Relaxed structures: Cr(110) on N-ended TaN(0001) (tungsten carbide structure)

The metal film is strained to fit the substrate, and the learned potential PET-MAD placed it. DFT then relaxed the substrate's upper half and the film's two nearest planes, with the rest of the film rigid.

The substrate's slab alone (30 N and 30 Ta atoms), relaxed in r2SCAN+rVV10:
60
Lattice="-4.3948 -2.5373 0 7.3246 -12.6865 0 0 0 25.5399" pbc="T T F"
Ta 1.469 -12.69 5.5
Ta 4.399 -12.69 5.5
Ta 0.004 -10.152 5.5
Ta 2.934 -10.152 5.5
Ta -1.46 -7.615 5.5
Ta 1.469 -7.615 5.5
Ta -2.925 -5.078 5.5
Ta 0.004 -5.078 5.5
Ta -4.39 -2.54 5.5
Ta -1.46 -2.54 5.5
N 2.929 -13.531 6.962
N 1.464 -10.994 6.962
N 4.394 -10.994 6.962
N 0 -8.457 6.962
N 2.929 -8.457 6.962
N -1.465 -5.92 6.962
N 1.464 -5.92 6.962
N -2.93 -3.382 6.962
N 0 -3.382 6.962
N -1.465 -0.845 6.962
Ta 4.395 -12.687 8.377
Ta 2.93 -10.149 8.377
Ta 5.86 -10.149 8.377
Ta 1.465 -7.612 8.377
Ta 4.395 -7.612 8.377
Ta 0 -5.075 8.377
Ta 2.93 -5.075 8.377
Ta -1.465 -2.537 8.377
Ta 1.465 -2.537 8.377
Ta 0 0 8.377
N 2.93 -13.532 9.774
N 1.465 -10.995 9.774
N 4.395 -10.995 9.774
N 0 -8.457 9.774
N 2.93 -8.457 9.774
N -1.465 -5.92 9.774
N 1.465 -5.92 9.774
N -2.93 -3.383 9.774
N 0 -3.383 9.774
N -1.465 -0.846 9.774
Ta 4.393 -12.686 11.345
Ta 2.928 -10.149 11.345
Ta 5.858 -10.149 11.345
Ta 1.463 -7.612 11.345
Ta 4.393 -7.612 11.345
Ta -0.001 -5.074 11.345
Ta 2.928 -5.074 11.345
Ta -1.466 -2.537 11.345
Ta 1.464 -2.537 11.345
Ta -0.001 0 11.345
N 2.929 -13.532 12.383
N 1.464 -10.995 12.383
N 4.394 -10.995 12.383
N 0 -8.458 12.383
N 2.929 -8.457 12.383
N -1.465 -5.92 12.383
N 1.464 -5.92 12.383
N -2.93 -3.383 12.383
N 0 -3.383 12.383
N -1.465 -0.846 12.383

The strained film alone (48 Cr atoms), relaxed in r2SCAN+rVV10:
48
Lattice="-4.3948 -2.5373 0 7.3246 -12.6865 0 0 0 25.5399" pbc="T T F"
Cr 3.112 -13.643 14.691
Cr 5.309 -12.374 14.691
Cr 2.623 -11.106 14.691
Cr -0.062 -9.837 14.691
Cr 4.821 -9.837 14.691
Cr 2.135 -8.569 14.691
Cr -0.551 -7.3 14.691
Cr 1.647 -6.031 14.691
Cr -1.039 -4.763 14.691
Cr -3.725 -3.494 14.691
Cr 1.158 -3.494 14.691
Cr -1.527 -2.225 14.691
Cr 4.454 -14.278 16.774
Cr 1.769 -13.009 16.774
Cr 6.652 -13.009 16.774
Cr 3.966 -11.74 16.774
Cr 1.28 -10.472 16.774
Cr 3.478 -9.203 16.774
Cr 0.792 -7.934 16.774
Cr -1.894 -6.666 16.774
Cr 2.989 -6.666 16.774
Cr 0.304 -5.397 16.774
Cr -2.382 -4.128 16.774
Cr -0.185 -2.86 16.774
Cr 3.111 -13.643 18.861
Cr 5.309 -12.375 18.861
Cr 2.623 -11.106 18.861
Cr -0.063 -9.837 18.861
Cr 4.82 -9.837 18.861
Cr 2.135 -8.569 18.861
Cr -0.551 -7.3 18.861
Cr 1.647 -6.031 18.861
Cr -1.039 -4.763 18.861
Cr -3.725 -3.494 18.861
Cr 1.158 -3.494 18.861
Cr -1.528 -2.225 18.861
Cr 4.454 -14.278 20.944
Cr 1.769 -13.009 20.944
Cr 6.652 -13.009 20.944
Cr 3.966 -11.74 20.944
Cr 1.28 -10.472 20.944
Cr 3.478 -9.203 20.944
Cr 0.792 -7.934 20.944
Cr -1.894 -6.666 20.944
Cr 2.989 -6.666 20.944
Cr 0.304 -5.397 20.944
Cr -2.382 -4.128 20.944
Cr -0.185 -2.86 20.944
